Relaxed structures: Fm-3m Cu(111) on P-3m1 Mg3Sb2(0001)

13 cells of Cu(111) on 4 of Mg3Sb2(0001), with [4-1-3] along [11-20]; the film is strained by +0.2% and +0.2% in the plane and +0.0% along its normal. The learned potential PET-MAD placed the film on the substrate, for up to three pairs of terminations. DFT then relaxed up to 6 Å on each side of the interface, with the rest of the substrate held and the rest of the film rigid, and the same atoms of each slab alone.

The interface (Cu78Mg48Sb32), relaxed in r2SCAN+rVV10:
158
Lattice="9.1181 0 0 -4.5591 7.8965 0 0 0 51.84" pbc="T T F"
Mg 2.277 1.322 6.708
Mg 6.837 1.322 6.708
Mg -0.002 5.27 6.708
Mg 4.557 5.27 6.708
Sb -0.002 2.638 7.42
Sb 4.557 2.638 7.42
Sb -2.281 6.586 7.42
Sb 2.278 6.586 7.42
Mg 0.008 0.003 9.156
Mg 4.567 0.003 9.156
Mg -2.272 3.952 9.156
Mg 2.287 3.952 9.156
Sb 2.28 1.315 10.745
Sb 6.839 1.315 10.745
Sb 0.001 5.263 10.745
Sb 4.56 5.263 10.745
Mg 0 2.632 11.75
Mg 4.559 2.632 11.75
Mg -2.28 6.58 11.75
Mg 2.279 6.58 11.75
Mg 2.28 1.316 13.668
Mg 6.839 1.316 13.668
Mg 0 5.264 13.668
Mg 4.559 5.264 13.668
Sb 0 2.632 14.673
Sb 4.559 2.632 14.673
Sb -2.28 6.58 14.673
Sb 2.279 6.58 14.673
Mg 0 0 16.311
Mg 4.559 0 16.311
Mg -2.279 3.948 16.311
Mg 2.28 3.948 16.311
Sb 2.28 1.316 17.948
Sb 6.839 1.316 17.948
Sb 0 5.264 17.948
Sb 4.559 5.264 17.948
Mg 0 2.632 18.953
Mg 4.559 2.632 18.953
Mg -2.28 6.58 18.953
Mg 2.279 6.58 18.953
Mg 2.28 1.316 20.871
Mg 6.839 1.316 20.871
Mg 0 5.264 20.871
Mg 4.559 5.264 20.871
Sb 0 2.632 21.876
Sb 4.559 2.632 21.876
Sb -2.28 6.58 21.876
Sb 2.279 6.58 21.876
Mg 0 0 23.514
Mg 4.559 0 23.514
Mg -2.279 3.948 23.514
Mg 2.28 3.948 23.514
Sb 2.28 1.316 25.151
Sb 6.839 1.316 25.151
Sb 0 5.264 25.151
Sb 4.559 5.264 25.151
Mg 0 2.632 26.157
Mg 4.559 2.632 26.157
Mg -2.28 6.58 26.157
Mg 2.279 6.58 26.157
Mg 2.28 1.316 28.074
Mg 6.839 1.316 28.074
Mg 0 5.264 28.074
Mg 4.559 5.264 28.074
Sb -0.041 2.611 29.073
Sb -2.291 6.629 29.075
Sb 2.326 6.564 29.076
Sb 4.554 2.63 29.152
Mg 2.124 3.9 30.528
Mg -2.247 4.105 30.518
Mg 0.116 7.762 30.523
Mg 9.107 0.002 30.927
Sb -0.02 5.264 32.351
Sb 6.541 0.746 32.622
Sb 1.865 1.826 32.626
Sb 5.169 5.314 32.618
Mg 4.516 2.629 32.718
Mg -0.751 2.719 32.932
Mg 2.547 5.94 32.932
Mg -1.889 7.153 32.927
Cu 4.883 1.217 35.034
Cu 3.113 3.036 35.041
Cu 5.575 3.656 35.036
Cu 9.084 0.005 35.111
Cu 2.428 0.621 35.09
Cu 7.318 1.831 35.095
Cu 0.689 2.416 35.081
Cu -1.077 4.269 35.059
Cu 1.352 4.871 35.052
Cu 3.83 5.452 35.094
Cu -2.871 6.065 35.081
Cu -0.377 6.668 35.057
Cu 2.075 7.327 35.08
Cu 7.694 0.401 37.135
Cu 1.032 1 37.136
Cu 3.492 1.61 37.109
Cu 5.927 2.219 37.112
Cu -0.721 2.823 37.085
Cu 1.732 3.435 37.102
Cu 4.187 4.03 37.106
Cu -2.479 4.642 37.103
Cu -0.028 5.255 37.129
Cu 2.424 5.864 37.08
Cu 4.882 6.467 37.137
Cu -1.779 7.067 37.083
Cu 0.675 7.683 37.098
Cu 3.853 0.184 39.146
Cu 7.015 3.228 39.146
Cu 2.799 4.452 39.146
Cu 6.301 0.804 39.151
Cu -0.353 1.41 39.165
Cu 2.105 2.02 39.153
Cu 4.555 2.62 39.16
Cu 0.346 3.831 39.15
Cu 5.26 5.044 39.153
Cu -1.41 5.66 39.154
Cu 1.051 6.266 39.153
Cu 3.497 6.869 39.158
Cu -3.156 7.478 39.159
Cu 2.463 0.596 41.205
Cu 4.918 1.203 41.205
Cu 7.373 1.811 41.205
Cu 0.71 2.418 41.205
Cu 3.165 3.026 41.205
Cu 5.62 3.633 41.205
Cu -1.044 4.24 41.205
Cu 1.411 4.848 41.205
Cu 3.866 5.455 41.205
Cu -2.797 6.063 41.205
Cu -0.342 6.67 41.205
Cu 2.113 7.278 41.205
Cu -4.551 7.885 41.205
Cu 7.728 0.386 43.235
Cu 1.065 0.994 43.235
Cu 3.52 1.601 43.235
Cu 5.975 2.208 43.235
Cu -0.688 2.816 43.235
Cu 1.766 3.423 43.235
Cu 4.221 4.031 43.235
Cu -2.442 4.638 43.235
Cu 0.013 5.246 43.235
Cu 2.468 5.853 43.235
Cu 4.923 6.46 43.235
Cu -1.74 7.068 43.235
Cu 0.714 7.675 43.235
Cu 3.871 0.184 45.26
Cu 6.326 0.792 45.26
Cu -0.338 1.399 45.26
Cu 2.117 2.007 45.26
Cu 4.572 2.614 45.26
Cu 7.027 3.222 45.26
Cu 0.364 3.829 45.26
Cu 2.819 4.436 45.26
Cu 5.274 5.044 45.26
Cu -1.39 5.651 45.26
Cu 1.065 6.259 45.26
Cu 3.52 6.866 45.26
Cu -3.143 7.474 45.26

The strained slab of Fm-3m Cu(111) alone (Cu78), relaxed in r2SCAN+rVV10:
78
Lattice="9.1181 0 0 -4.5591 7.8965 0 0 0 24" pbc="T T F"
Cu 2.416 0.596 6.9
Cu 4.87 1.204 6.9
Cu 7.325 1.811 6.899
Cu 0.662 2.419 6.899
Cu 3.117 3.026 6.9
Cu 5.571 3.633 6.9
Cu -1.092 4.241 6.899
Cu 1.363 4.849 6.9
Cu 3.818 5.456 6.9
Cu -2.845 6.063 6.9
Cu -0.39 6.67 6.9
Cu 2.065 7.278 6.9
Cu 4.52 7.886 6.9
Cu 7.674 0.386 8.929
Cu 1.012 0.994 8.928
Cu 3.467 1.602 8.929
Cu 5.921 2.208 8.929
Cu -0.742 2.816 8.928
Cu 1.712 3.424 8.929
Cu 4.168 4.031 8.929
Cu -2.496 4.638 8.928
Cu -0.041 5.245 8.929
Cu 2.414 5.853 8.929
Cu 4.869 6.461 8.929
Cu -1.794 7.069 8.929
Cu 0.661 7.675 8.928
Cu 3.826 0.182 10.97
Cu 6.281 0.789 10.97
Cu -0.382 1.397 10.97
Cu 2.073 2.005 10.97
Cu 4.528 2.612 10.97
Cu 6.983 3.219 10.97
Cu 0.319 3.827 10.97
Cu 2.774 4.434 10.97
Cu 5.229 5.042 10.97
Cu -1.435 5.649 10.97
Cu 1.02 6.256 10.97
Cu 3.475 6.864 10.97
Cu -3.188 7.472 10.97
Cu 2.434 0.599 13.015
Cu 4.888 1.206 13.015
Cu 7.343 1.813 13.015
Cu 0.68 2.421 13.015
Cu 3.135 3.028 13.015
Cu 5.59 3.636 13.015
Cu -1.073 4.243 13.015
Cu 1.382 4.851 13.015
Cu 3.836 5.458 13.015
Cu -2.827 6.065 13.015
Cu -0.372 6.673 13.015
Cu 2.083 7.28 13.015
Cu 4.538 7.888 13.015
Cu 7.699 0.389 15.046
Cu 1.035 0.996 15.046
Cu 3.49 1.604 15.046
Cu 5.945 2.211 15.046
Cu -0.718 2.818 15.046
Cu 1.737 3.426 15.046
Cu 4.192 4.033 15.046
Cu -2.472 4.641 15.046
Cu -0.017 5.248 15.046
Cu 2.438 5.856 15.046
Cu 4.893 6.463 15.046
Cu -1.77 7.071 15.046
Cu 0.685 7.678 15.046
Cu 3.841 0.187 17.07
Cu 6.296 0.795 17.07
Cu -0.367 1.402 17.07
Cu 2.088 2.009 17.07
Cu 4.543 2.617 17.07
Cu 6.997 3.224 17.07
Cu 0.334 3.832 17.07
Cu 2.789 4.439 17.07
Cu 5.244 5.046 17.07
Cu -1.419 5.654 17.07
Cu 1.036 6.261 17.07
Cu 3.49 6.869 17.07
Cu -3.173 7.476 17.07
